Relaxed structures from a DFT study of an adlayer of AlF on Ir(111)

They can include metastable forms and reference structures, such as a clean host or a free molecule. Learned potentials proposed many of the starting structures, and made any amorphous part.

A slab (AlFIr96), relaxed in rev-vdW-DF2 with the first 64 atoms held:
98
Lattice="10.9144 0 0 -5.4572 9.4522 0 0 0 27.5" pbc="T T F"
Ir 1.364 0.788 6
Ir 4.093 0.788 6
Ir 6.822 0.788 6
Ir 9.55 0.788 6
Ir 0 3.151 6
Ir 2.729 3.151 6
Ir 5.457 3.151 6
Ir 8.186 3.151 6
Ir -1.364 5.514 6
Ir 1.364 5.514 6
Ir 4.093 5.514 6
Ir 6.822 5.514 6
Ir -2.729 7.877 6
Ir 0 7.877 6
Ir 2.729 7.877 6
Ir 5.457 7.877 6
Ir 0 0 8.228
Ir 2.729 0 8.228
Ir 5.457 0 8.228
Ir 8.186 0 8.228
Ir -1.364 2.363 8.228
Ir 1.364 2.363 8.228
Ir 4.093 2.363 8.228
Ir 6.822 2.363 8.228
Ir -2.729 4.726 8.228
Ir 0 4.726 8.228
Ir 2.729 4.726 8.228
Ir 5.457 4.726 8.228
Ir -4.093 7.089 8.228
Ir -1.364 7.089 8.228
Ir 1.364 7.089 8.228
Ir 4.093 7.089 8.228
Ir 0 1.575 10.456
Ir 2.729 1.575 10.456
Ir 5.457 1.575 10.456
Ir 8.186 1.575 10.456
Ir -1.364 3.938 10.456
Ir 1.364 3.938 10.456
Ir 4.093 3.938 10.456
Ir 6.822 3.938 10.456
Ir -2.729 6.301 10.456
Ir 0 6.301 10.456
Ir 2.729 6.301 10.456
Ir 5.457 6.301 10.456
Ir -4.093 8.665 10.456
Ir -1.364 8.665 10.456
Ir 1.364 8.665 10.456
Ir 4.093 8.665 10.456
Ir 1.364 0.788 12.684
Ir 4.093 0.788 12.684
Ir 6.822 0.788 12.684
Ir 9.55 0.788 12.684
Ir 0 3.151 12.684
Ir 2.729 3.151 12.684
Ir 5.457 3.151 12.684
Ir 8.186 3.151 12.684
Ir -1.364 5.514 12.684
Ir 1.364 5.514 12.684
Ir 4.093 5.514 12.684
Ir 6.822 5.514 12.684
Ir -2.729 7.877 12.684
Ir 0 7.877 12.684
Ir 2.729 7.877 12.684
Ir 5.457 7.877 12.684
Ir 0.005 0.004 14.906
Ir -1.349 2.367 14.902
Ir 1.364 2.366 14.898
Ir 4.096 2.361 14.899
Ir 6.829 2.362 14.897
Ir -2.717 4.728 14.9
Ir 0.005 4.723 14.932
Ir 2.725 4.725 14.898
Ir 5.462 4.721 14.907
Ir -4.086 7.085 14.91
Ir -1.36 7.078 14.9
Ir 1.369 7.074 14.902
Ir 4.092 7.083 14.906
Ir 0.005 9.446 14.897
Ir -2.722 9.45 14.907
Ir 2.732 9.45 14.907
Ir 0.014 1.551 17.084
Ir 2.745 1.564 17.085
Ir 5.473 1.566 17.078
Ir 8.194 1.565 17.085
Ir -1.406 3.905 17.13
Ir 1.435 3.897 17.132
Ir 4.111 3.93 17.085
Ir 6.83 3.927 17.083
Ir -2.734 6.305 17.084
Ir 2.757 6.301 17.084
Ir 5.467 6.293 17.086
Ir 0.008 6.354 17.129
Ir -4.081 8.66 17.086
Ir -1.35 8.663 17.083
Ir 1.378 8.662 17.085
Ir 4.105 8.657 17.084
Al 0.021 4.714 19.016
F 0.02 4.715 20.668

A slab (AlFIr96), relaxed in rev-vdW-DF2 with the first 64 atoms held:
98
Lattice="10.9144 0 0 -5.4572 9.4522 0 0 0 27.5" pbc="T T F"
Ir 1.364 0.788 6
Ir 4.093 0.788 6
Ir 6.822 0.788 6
Ir 9.55 0.788 6
Ir 0 3.151 6
Ir 2.729 3.151 6
Ir 5.457 3.151 6
Ir 8.186 3.151 6
Ir -1.364 5.514 6
Ir 1.364 5.514 6
Ir 4.093 5.514 6
Ir 6.822 5.514 6
Ir -2.729 7.877 6
Ir 0 7.877 6
Ir 2.729 7.877 6
Ir 5.457 7.877 6
Ir 0 0 8.228
Ir 2.729 0 8.228
Ir 5.457 0 8.228
Ir 8.186 0 8.228
Ir -1.364 2.363 8.228
Ir 1.364 2.363 8.228
Ir 4.093 2.363 8.228
Ir 6.822 2.363 8.228
Ir -2.729 4.726 8.228
Ir 0 4.726 8.228
Ir 2.729 4.726 8.228
Ir 5.457 4.726 8.228
Ir -4.093 7.089 8.228
Ir -1.364 7.089 8.228
Ir 1.364 7.089 8.228
Ir 4.093 7.089 8.228
Ir 0 1.575 10.456
Ir 2.729 1.575 10.456
Ir 5.457 1.575 10.456
Ir 8.186 1.575 10.456
Ir -1.364 3.938 10.456
Ir 1.364 3.938 10.456
Ir 4.093 3.938 10.456
Ir 6.822 3.938 10.456
Ir -2.729 6.301 10.456
Ir 0 6.301 10.456
Ir 2.729 6.301 10.456
Ir 5.457 6.301 10.456
Ir -4.093 8.665 10.456
Ir -1.364 8.665 10.456
Ir 1.364 8.665 10.456
Ir 4.093 8.665 10.456
Ir 1.364 0.788 12.684
Ir 4.093 0.788 12.684
Ir 6.822 0.788 12.684
Ir 9.55 0.788 12.684
Ir 0 3.151 12.684
Ir 2.729 3.151 12.684
Ir 5.457 3.151 12.684
Ir 8.186 3.151 12.684
Ir -1.364 5.514 12.684
Ir 1.364 5.514 12.684
Ir 4.093 5.514 12.684
Ir 6.822 5.514 12.684
Ir -2.729 7.877 12.684
Ir 0 7.877 12.684
Ir 2.729 7.877 12.684
Ir 5.457 7.877 12.684
Ir -1.358 2.36 14.885
Ir 1.365 2.365 14.904
Ir 4.098 2.36 14.897
Ir 6.832 2.367 14.904
Ir -2.714 4.728 14.916
Ir -0.002 4.728 14.914
Ir 2.727 4.724 14.904
Ir 5.47 4.724 14.904
Ir -4.092 7.089 14.89
Ir -1.359 7.075 14.916
Ir 1.37 7.085 14.885
Ir 4.097 7.086 14.906
Ir -2.721 9.442 14.904
Ir 0.002 9.442 14.904
Ir -5.452 9.451 14.906
Ir 2.732 9.45 14.907
Ir 0.012 1.565 17.08
Ir 2.742 1.568 17.08
Ir 5.47 1.568 17.081
Ir 8.199 1.566 17.08
Ir -1.35 3.892 17.131
Ir 1.392 3.922 17.093
Ir 4.106 3.93 17.08
Ir 6.818 3.923 17.09
Ir -2.754 6.316 17.133
Ir 0.048 6.313 17.131
Ir 2.744 6.296 17.08
Ir 5.465 6.296 17.08
Ir -4.084 8.66 17.08
Ir -1.353 8.676 17.09
Ir 1.379 8.657 17.08
Ir 4.102 8.659 17.084
Al -1.355 5.509 19.046
F -1.353 5.508 20.698

A slab (Al4F4Ir96), relaxed in rev-vdW-DF2 with the first 64 atoms held:
104
Lattice="10.9144 0 0 -5.4572 9.4522 0 0 0 27.5" pbc="T T F"
Ir 1.364 0.788 6
Ir 4.093 0.788 6
Ir 6.822 0.788 6
Ir 9.55 0.788 6
Ir 0 3.151 6
Ir 2.729 3.151 6
Ir 5.457 3.151 6
Ir 8.186 3.151 6
Ir -1.364 5.514 6
Ir 1.364 5.514 6
Ir 4.093 5.514 6
Ir 6.822 5.514 6
Ir -2.729 7.877 6
Ir 0 7.877 6
Ir 2.729 7.877 6
Ir 5.457 7.877 6
Ir 0 0 8.228
Ir 2.729 0 8.228
Ir 5.457 0 8.228
Ir 8.186 0 8.228
Ir -1.364 2.363 8.228
Ir 1.364 2.363 8.228
Ir 4.093 2.363 8.228
Ir 6.822 2.363 8.228
Ir -2.729 4.726 8.228
Ir 0 4.726 8.228
Ir 2.729 4.726 8.228
Ir 5.457 4.726 8.228
Ir -4.093 7.089 8.228
Ir -1.364 7.089 8.228
Ir 1.364 7.089 8.228
Ir 4.093 7.089 8.228
Ir 0 1.575 10.456
Ir 2.729 1.575 10.456
Ir 5.457 1.575 10.456
Ir 8.186 1.575 10.456
Ir -1.364 3.938 10.456
Ir 1.364 3.938 10.456
Ir 4.093 3.938 10.456
Ir 6.822 3.938 10.456
Ir -2.729 6.301 10.456
Ir 0 6.301 10.456
Ir 2.729 6.301 10.456
Ir 5.457 6.301 10.456
Ir -4.093 8.665 10.456
Ir -1.364 8.665 10.456
Ir 1.364 8.665 10.456
Ir 4.093 8.665 10.456
Ir 1.364 0.788 12.684
Ir 4.093 0.788 12.684
Ir 6.822 0.788 12.684
Ir 9.55 0.788 12.684
Ir 0 3.151 12.684
Ir 2.729 3.151 12.684
Ir 5.457 3.151 12.684
Ir 8.186 3.151 12.684
Ir -1.364 5.514 12.684
Ir 1.364 5.514 12.684
Ir 4.093 5.514 12.684
Ir 6.822 5.514 12.684
Ir -2.729 7.877 12.684
Ir 0 7.877 12.684
Ir 2.729 7.877 12.684
Ir 5.457 7.877 12.684
Ir 10.906 0.005 14.896
Ir -1.352 2.356 14.935
Ir 1.356 2.368 14.896
Ir 4.1 2.359 14.909
Ir 6.835 2.356 14.889
Ir -2.716 4.719 14.889
Ir 0.012 4.719 14.935
Ir 2.72 4.731 14.896
Ir 5.464 4.722 14.909
Ir -4.086 7.085 14.909
Ir -1.351 7.082 14.889
Ir 1.377 7.082 14.935
Ir 4.085 7.094 14.896
Ir -2.722 9.448 14.909
Ir 0.013 9.445 14.889
Ir 2.741 9.445 14.935
Ir 0.086 1.526 17.137
Ir 2.754 1.561 17.084
Ir 5.454 1.577 17.072
Ir 1.45 3.889 17.137
Ir 4.118 3.924 17.084
Ir 6.819 3.94 17.072
Ir -2.732 6.303 17.072
Ir 2.814 6.252 17.137
Ir 5.482 6.287 17.084
Ir 4.179 8.615 17.137
Ir -4.068 8.65 17.084
Ir -1.367 8.666 17.072
Ir 8.153 1.594 17.175
Ir -1.397 3.957 17.175
Ir -0.032 6.32 17.175
Ir 1.332 8.683 17.175
Al -1.264 2.306 19.058
Al 0.102 4.668 19.058
Al 1.464 7.031 19.058
Al 2.829 9.393 19.058
F 9.067 1.066 20.296
F -0.481 3.43 20.296
F 0.883 5.792 20.297
F 2.246 8.155 20.296

A slab (Al4F4Ir96), relaxed in rev-vdW-DF2 with the first 64 atoms held:
104
Lattice="10.9144 0 0 -5.4572 9.4522 0 0 0 27.5" pbc="T T F"
Ir 1.364 0.788 6
Ir 4.093 0.788 6
Ir 6.822 0.788 6
Ir 9.55 0.788 6
Ir 0 3.151 6
Ir 2.729 3.151 6
Ir 5.457 3.151 6
Ir 8.186 3.151 6
Ir -1.364 5.514 6
Ir 1.364 5.514 6
Ir 4.093 5.514 6
Ir 6.822 5.514 6
Ir -2.729 7.877 6
Ir 0 7.877 6
Ir 2.729 7.877 6
Ir 5.457 7.877 6
Ir 0 0 8.228
Ir 2.729 0 8.228
Ir 5.457 0 8.228
Ir 8.186 0 8.228
Ir -1.364 2.363 8.228
Ir 1.364 2.363 8.228
Ir 4.093 2.363 8.228
Ir 6.822 2.363 8.228
Ir -2.729 4.726 8.228
Ir 0 4.726 8.228
Ir 2.729 4.726 8.228
Ir 5.457 4.726 8.228
Ir -4.093 7.089 8.228
Ir -1.364 7.089 8.228
Ir 1.364 7.089 8.228
Ir 4.093 7.089 8.228
Ir 0 1.575 10.456
Ir 2.729 1.575 10.456
Ir 5.457 1.575 10.456
Ir 8.186 1.575 10.456
Ir -1.364 3.938 10.456
Ir 1.364 3.938 10.456
Ir 4.093 3.938 10.456
Ir 6.822 3.938 10.456
Ir -2.729 6.301 10.456
Ir 0 6.301 10.456
Ir 2.729 6.301 10.456
Ir 5.457 6.301 10.456
Ir -4.093 8.665 10.456
Ir -1.364 8.665 10.456
Ir 1.364 8.665 10.456
Ir 4.093 8.665 10.456
Ir 1.364 0.788 12.684
Ir 4.093 0.788 12.684
Ir 6.822 0.788 12.684
Ir 9.55 0.788 12.684
Ir 0 3.151 12.684
Ir 2.729 3.151 12.684
Ir 5.457 3.151 12.684
Ir 8.186 3.151 12.684
Ir -1.364 5.514 12.684
Ir 1.364 5.514 12.684
Ir 4.093 5.514 12.684
Ir 6.822 5.514 12.684
Ir -2.729 7.877 12.684
Ir 0 7.877 12.684
Ir 2.729 7.877 12.684
Ir 5.457 7.877 12.684
Ir 8.209 0.002 14.907
Ir 10.91 0.002 14.925
Ir 4.098 2.348 14.904
Ir 9.56 2.342 14.907
Ir 1.357 2.356 14.912
Ir 6.829 2.359 14.906
Ir -2.716 4.733 14.909
Ir 0.006 4.719 14.887
Ir 2.727 4.727 14.905
Ir 5.473 4.729 14.904
Ir -4.081 7.095 14.898
Ir -1.354 7.083 14.938
Ir 1.373 7.087 14.887
Ir 4.096 7.099 14.912
Ir -2.728 9.439 14.898
Ir 0 9.438 14.909
Ir 2.743 1.562 17.083
Ir 5.442 1.596 17.082
Ir 8.151 1.596 17.149
Ir -1.346 3.944 17.075
Ir 1.418 3.921 17.082
Ir 4.106 3.931 17.078
Ir 6.796 3.941 17.082
Ir 2.771 6.264 17.082
Ir 5.476 6.296 17.083
Ir 1.369 8.646 17.075
Ir -4.069 8.65 17.091
Ir 0.063 1.55 17.178
Ir -2.754 6.294 17.193
Ir 0.071 6.261 17.163
Ir 4.146 8.623 17.178
Ir -1.37 8.69 17.193
Al -1.375 2.445 19.061
Al -1.328 5.418 19.086
Al 0.101 7.894 19.087
Al 2.653 9.421 19.061
F -1.355 3.928 20.239
F 1.378 8.662 20.239
F 8.939 1.141 20.27
F -0.727 6.721 20.292

A slab (Al6F6Ir96), relaxed in rev-vdW-DF2 with the first 64 atoms held:
108
Lattice="10.9144 0 0 -5.4572 9.4522 0 0 0 27.5" pbc="T T F"
Ir 1.364 0.788 6
Ir 4.093 0.788 6
Ir 6.822 0.788 6
Ir 9.55 0.788 6
Ir 0 3.151 6
Ir 2.729 3.151 6
Ir 5.457 3.151 6
Ir 8.186 3.151 6
Ir -1.364 5.514 6
Ir 1.364 5.514 6
Ir 4.093 5.514 6
Ir 6.822 5.514 6
Ir -2.729 7.877 6
Ir 0 7.877 6
Ir 2.729 7.877 6
Ir 5.457 7.877 6
Ir 0 0 8.228
Ir 2.729 0 8.228
Ir 5.457 0 8.228
Ir 8.186 0 8.228
Ir -1.364 2.363 8.228
Ir 1.364 2.363 8.228
Ir 4.093 2.363 8.228
Ir 6.822 2.363 8.228
Ir -2.729 4.726 8.228
Ir 0 4.726 8.228
Ir 2.729 4.726 8.228
Ir 5.457 4.726 8.228
Ir -4.093 7.089 8.228
Ir -1.364 7.089 8.228
Ir 1.364 7.089 8.228
Ir 4.093 7.089 8.228
Ir 0 1.575 10.456
Ir 2.729 1.575 10.456
Ir 5.457 1.575 10.456
Ir 8.186 1.575 10.456
Ir -1.364 3.938 10.456
Ir 1.364 3.938 10.456
Ir 4.093 3.938 10.456
Ir 6.822 3.938 10.456
Ir -2.729 6.301 10.456
Ir 0 6.301 10.456
Ir 2.729 6.301 10.456
Ir 5.457 6.301 10.456
Ir -4.093 8.665 10.456
Ir -1.364 8.665 10.456
Ir 1.364 8.665 10.456
Ir 4.093 8.665 10.456
Ir 1.364 0.788 12.684
Ir 4.093 0.788 12.684
Ir 6.822 0.788 12.684
Ir 9.55 0.788 12.684
Ir 0 3.151 12.684
Ir 2.729 3.151 12.684
Ir 5.457 3.151 12.684
Ir 8.186 3.151 12.684
Ir -1.364 5.514 12.684
Ir 1.364 5.514 12.684
Ir 4.093 5.514 12.684
Ir 6.822 5.514 12.684
Ir -2.729 7.877 12.684
Ir 0 7.877 12.684
Ir 2.729 7.877 12.684
Ir 5.457 7.877 12.684
Ir 8.215 0.009 14.937
Ir 1.365 2.353 14.889
Ir 4.099 2.375 14.896
Ir 6.845 2.369 14.936
Ir 9.541 2.356 14.914
Ir 0.004 4.718 14.874
Ir 2.75 4.718 14.899
Ir 5.487 4.736 14.937
Ir 8.181 4.71 14.919
Ir -1.364 7.079 14.889
Ir 1.37 7.101 14.896
Ir 4.116 7.096 14.936
Ir 6.812 7.082 14.914
Ir -2.725 9.444 14.874
Ir 0.021 9.444 14.899
Ir 5.453 9.436 14.919
Ir 5.388 1.529 17.086
Ir 0.057 1.589 17.149
Ir 2.746 1.575 17.062
Ir 1.388 3.934 17.062
Ir 4.078 3.919 17.081
Ir -1.298 3.956 17.129
Ir -2.672 6.316 17.149
Ir 0.018 6.301 17.062
Ir 2.66 6.255 17.086
Ir 1.35 8.645 17.081
Ir -4.026 8.682 17.129
Ir -1.341 8.66 17.062
Ir 8.176 1.535 17.239
Ir 6.788 3.933 17.242
Ir 5.447 6.261 17.24
Ir 4.06 8.659 17.242
Al 0.102 0.045 19.089
Al 6.549 2.185 19.064
Al -1.259 2.39 19.089
Al -2.627 4.771 19.089
Al 3.821 6.911 19.064
Al -3.987 7.116 19.089
F -0.612 1.198 20.333
F -1.866 3.625 20.317
F -3.341 5.924 20.333
F -4.595 8.351 20.317
F 6.494 2.151 20.727
F 3.765 6.878 20.727

A slab (Al6F6Ir96), relaxed in rev-vdW-DF2 with the first 64 atoms held:
108
Lattice="10.9144 0 0 -5.4572 9.4522 0 0 0 27.5" pbc="T T F"
Ir 1.364 0.788 6
Ir 4.093 0.788 6
Ir 6.822 0.788 6
Ir 9.55 0.788 6
Ir 0 3.151 6
Ir 2.729 3.151 6
Ir 5.457 3.151 6
Ir 8.186 3.151 6
Ir -1.364 5.514 6
Ir 1.364 5.514 6
Ir 4.093 5.514 6
Ir 6.822 5.514 6
Ir -2.729 7.877 6
Ir 0 7.877 6
Ir 2.729 7.877 6
Ir 5.457 7.877 6
Ir 0 0 8.228
Ir 2.729 0 8.228
Ir 5.457 0 8.228
Ir 8.186 0 8.228
Ir -1.364 2.363 8.228
Ir 1.364 2.363 8.228
Ir 4.093 2.363 8.228
Ir 6.822 2.363 8.228
Ir -2.729 4.726 8.228
Ir 0 4.726 8.228
Ir 2.729 4.726 8.228
Ir 5.457 4.726 8.228
Ir -4.093 7.089 8.228
Ir -1.364 7.089 8.228
Ir 1.364 7.089 8.228
Ir 4.093 7.089 8.228
Ir 0 1.575 10.456
Ir 2.729 1.575 10.456
Ir 5.457 1.575 10.456
Ir 8.186 1.575 10.456
Ir -1.364 3.938 10.456
Ir 1.364 3.938 10.456
Ir 4.093 3.938 10.456
Ir 6.822 3.938 10.456
Ir -2.729 6.301 10.456
Ir 0 6.301 10.456
Ir 2.729 6.301 10.456
Ir 5.457 6.301 10.456
Ir -4.093 8.665 10.456
Ir -1.364 8.665 10.456
Ir 1.364 8.665 10.456
Ir 4.093 8.665 10.456
Ir 1.364 0.788 12.684
Ir 4.093 0.788 12.684
Ir 6.822 0.788 12.684
Ir 9.55 0.788 12.684
Ir 0 3.151 12.684
Ir 2.729 3.151 12.684
Ir 5.457 3.151 12.684
Ir 8.186 3.151 12.684
Ir -1.364 5.514 12.684
Ir 1.364 5.514 12.684
Ir 4.093 5.514 12.684
Ir 6.822 5.514 12.684
Ir -2.729 7.877 12.684
Ir 0 7.877 12.684
Ir 2.729 7.877 12.684
Ir 5.457 7.877 12.684
Ir -1.345 2.369 14.9
Ir 1.37 2.361 14.928
Ir 4.082 2.352 14.918
Ir 6.833 2.363 14.887
Ir -2.716 4.728 14.899
Ir 0.014 4.714 14.903
Ir 2.734 4.702 14.906
Ir 5.458 4.721 14.895
Ir -4.085 7.106 14.926
Ir -1.372 7.093 14.9
Ir 1.366 7.093 14.885
Ir 4.113 7.096 14.907
Ir -5.438 9.436 14.907
Ir -2.716 9.444 14.944
Ir -0.007 9.441 14.92
Ir 2.73 9.436 14.9
Ir -0.047 1.554 17.117
Ir 5.509 1.596 17.121
Ir 8.197 1.57 17.069
Ir -1.383 3.91 17.078
Ir 4.129 3.927 17.076
Ir 6.834 3.909 17.066
Ir 0.021 6.29 17.077
Ir 2.725 6.289 17.073
Ir -4.108 8.695 17.147
Ir 1.391 8.688 17.087
Ir 2.757 1.571 17.222
Ir -2.716 6.245 17.158
Ir 5.468 6.244 17.167
Ir -1.333 8.656 17.226
Ir 4.082 8.707 17.167
Ir 1.371 3.969 17.295
Al 4.229 0.827 19.087
Al 1.272 2.28 19.079
Al 1.369 5.724 19.115
Al -1.279 6.975 19.09
Al 3.997 7.042 19.061
Al -4.1 7.141 19.082
F 2.723 6.376 20.246
F -0.001 6.319 20.262
F -2.701 7.141 20.292
F 5.395 7.225 20.277
F 4.339 0.717 20.743
F 1.179 2.268 20.74

A slab (Al6F6Ir96), relaxed in rev-vdW-DF2 with the first 64 atoms held:
108
Lattice="10.9144 0 0 -5.4572 9.4522 0 0 0 27.5" pbc="T T F"
Ir 1.364 0.788 6
Ir 4.093 0.788 6
Ir 6.822 0.788 6
Ir 9.55 0.788 6
Ir 0 3.151 6
Ir 2.729 3.151 6
Ir 5.457 3.151 6
Ir 8.186 3.151 6
Ir -1.364 5.514 6
Ir 1.364 5.514 6
Ir 4.093 5.514 6
Ir 6.822 5.514 6
Ir -2.729 7.877 6
Ir 0 7.877 6
Ir 2.729 7.877 6
Ir 5.457 7.877 6
Ir 0 0 8.228
Ir 2.729 0 8.228
Ir 5.457 0 8.228
Ir 8.186 0 8.228
Ir -1.364 2.363 8.228
Ir 1.364 2.363 8.228
Ir 4.093 2.363 8.228
Ir 6.822 2.363 8.228
Ir -2.729 4.726 8.228
Ir 0 4.726 8.228
Ir 2.729 4.726 8.228
Ir 5.457 4.726 8.228
Ir -4.093 7.089 8.228
Ir -1.364 7.089 8.228
Ir 1.364 7.089 8.228
Ir 4.093 7.089 8.228
Ir 0 1.575 10.456
Ir 2.729 1.575 10.456
Ir 5.457 1.575 10.456
Ir 8.186 1.575 10.456
Ir -1.364 3.938 10.456
Ir 1.364 3.938 10.456
Ir 4.093 3.938 10.456
Ir 6.822 3.938 10.456
Ir -2.729 6.301 10.456
Ir 0 6.301 10.456
Ir 2.729 6.301 10.456
Ir 5.457 6.301 10.456
Ir -4.093 8.665 10.456
Ir -1.364 8.665 10.456
Ir 1.364 8.665 10.456
Ir 4.093 8.665 10.456
Ir 1.364 0.788 12.684
Ir 4.093 0.788 12.684
Ir 6.822 0.788 12.684
Ir 9.55 0.788 12.684
Ir 0 3.151 12.684
Ir 2.729 3.151 12.684
Ir 5.457 3.151 12.684
Ir 8.186 3.151 12.684
Ir -1.364 5.514 12.684
Ir 1.364 5.514 12.684
Ir 4.093 5.514 12.684
Ir 6.822 5.514 12.684
Ir -2.729 7.877 12.684
Ir 0 7.877 12.684
Ir 2.729 7.877 12.684
Ir 5.457 7.877 12.684
Ir -1.343 2.349 14.938
Ir 4.102 2.348 14.906
Ir 1.354 2.354 14.89
Ir 6.831 2.353 14.894
Ir -2.718 4.729 14.889
Ir 0.016 4.718 14.928
Ir 2.726 4.733 14.888
Ir 5.466 4.714 14.887
Ir -4.086 7.098 14.925
Ir -1.366 7.085 14.884
Ir 1.383 7.081 14.928
Ir 4.098 7.1 14.913
Ir -5.452 9.447 14.93
Ir -2.719 9.446 14.922
Ir 0.004 9.447 14.884
Ir 2.74 9.444 14.923
Ir 0.06 1.565 17.145
Ir 2.751 1.623 17.118
Ir 5.465 1.588 17.071
Ir 1.448 3.9 17.129
Ir 4.115 3.93 17.074
Ir 6.819 3.939 17.062
Ir 2.792 6.248 17.147
Ir 5.478 6.241 17.117
Ir -2.714 6.279 17.075
Ir -1.314 8.639 17.111
Ir 8.151 1.596 17.163
Ir -1.396 3.959 17.172
Ir -0.026 6.314 17.166
Ir -4.074 8.648 17.212
Ir 4.125 8.641 17.202
Ir 1.338 8.684 17.153
Al 2.84 0.059 19.029
Al -1.315 2.337 19.07
Al 0.11 4.663 19.06
Al 1.415 7.057 19.064
Al 5.49 7.731 19.075
Al 2.734 9.451 19.09
F 8.96 1.142 20.314
F -0.494 3.441 20.295
F 0.864 5.8 20.292
F 2.106 8.222 20.307
F 2.969 0.078 20.684
F 5.348 7.707 20.731

A slab (Al8F8Ir96), relaxed in rev-vdW-DF2 with the first 64 atoms held:
112
Lattice="10.9144 0 0 -5.4572 9.4522 0 0 0 27.5" pbc="T T F"
Ir 1.364 0.788 6
Ir 4.093 0.788 6
Ir 6.822 0.788 6
Ir 9.55 0.788 6
Ir 0 3.151 6
Ir 2.729 3.151 6
Ir 5.457 3.151 6
Ir 8.186 3.151 6
Ir -1.364 5.514 6
Ir 1.364 5.514 6
Ir 4.093 5.514 6
Ir 6.822 5.514 6
Ir -2.729 7.877 6
Ir 0 7.877 6
Ir 2.729 7.877 6
Ir 5.457 7.877 6
Ir 0 0 8.228
Ir 2.729 0 8.228
Ir 5.457 0 8.228
Ir 8.186 0 8.228
Ir -1.364 2.363 8.228
Ir 1.364 2.363 8.228
Ir 4.093 2.363 8.228
Ir 6.822 2.363 8.228
Ir -2.729 4.726 8.228
Ir 0 4.726 8.228
Ir 2.729 4.726 8.228
Ir 5.457 4.726 8.228
Ir -4.093 7.089 8.228
Ir -1.364 7.089 8.228
Ir 1.364 7.089 8.228
Ir 4.093 7.089 8.228
Ir 0 1.575 10.456
Ir 2.729 1.575 10.456
Ir 5.457 1.575 10.456
Ir 8.186 1.575 10.456
Ir -1.364 3.938 10.456
Ir 1.364 3.938 10.456
Ir 4.093 3.938 10.456
Ir 6.822 3.938 10.456
Ir -2.729 6.301 10.456
Ir 0 6.301 10.456
Ir 2.729 6.301 10.456
Ir 5.457 6.301 10.456
Ir -4.093 8.665 10.456
Ir -1.364 8.665 10.456
Ir 1.364 8.665 10.456
Ir 4.093 8.665 10.456
Ir 1.364 0.788 12.684
Ir 4.093 0.788 12.684
Ir 6.822 0.788 12.684
Ir 9.55 0.788 12.684
Ir 0 3.151 12.684
Ir 2.729 3.151 12.684
Ir 5.457 3.151 12.684
Ir 8.186 3.151 12.684
Ir -1.364 5.514 12.684
Ir 1.364 5.514 12.684
Ir 4.093 5.514 12.684
Ir 6.822 5.514 12.684
Ir -2.729 7.877 12.684
Ir 0 7.877 12.684
Ir 2.729 7.877 12.684
Ir 5.457 7.877 12.684
Ir 5.467 0.002 14.89
Ir 8.201 0.002 14.942
Ir 1.371 2.358 14.887
Ir 4.102 2.365 14.89
Ir 6.837 2.365 14.942
Ir 9.544 2.354 14.907
Ir 0.007 4.721 14.887
Ir 2.738 4.728 14.89
Ir 5.473 4.728 14.942
Ir 8.18 4.717 14.907
Ir -1.357 7.084 14.887
Ir 1.374 7.091 14.89
Ir 4.108 7.091 14.942
Ir 6.816 7.08 14.907
Ir -2.722 9.447 14.887
Ir 5.451 9.443 14.907
Ir 0.056 1.588 17.146
Ir 2.731 1.566 17.06
Ir 1.366 3.929 17.06
Ir -1.309 3.951 17.146
Ir -2.673 6.314 17.146
Ir 0.002 6.292 17.06
Ir -4.037 8.677 17.146
Ir -1.362 8.655 17.06
Ir 5.408 1.539 17.161
Ir 8.175 1.559 17.227
Ir 4.044 3.902 17.161
Ir 6.811 3.922 17.226
Ir 2.679 6.265 17.161
Ir 5.446 6.285 17.227
Ir 1.315 8.629 17.161
Ir 4.082 8.649 17.227
Al 0.066 0.015 19.076
Al 6.766 0.754 19.102
Al -1.298 2.378 19.076
Al 5.402 3.117 19.102
Al -2.662 4.741 19.076
Al 4.037 5.479 19.102
Al -4.027 7.104 19.076
Al 2.673 7.843 19.102
F -0.642 1.182 20.336
F -2.007 3.545 20.336
F -3.372 5.908 20.336
F -4.736 8.271 20.336
F 6.117 1.955 20.358
F 4.752 4.317 20.359
F 3.388 6.68 20.358
F 2.024 9.044 20.358
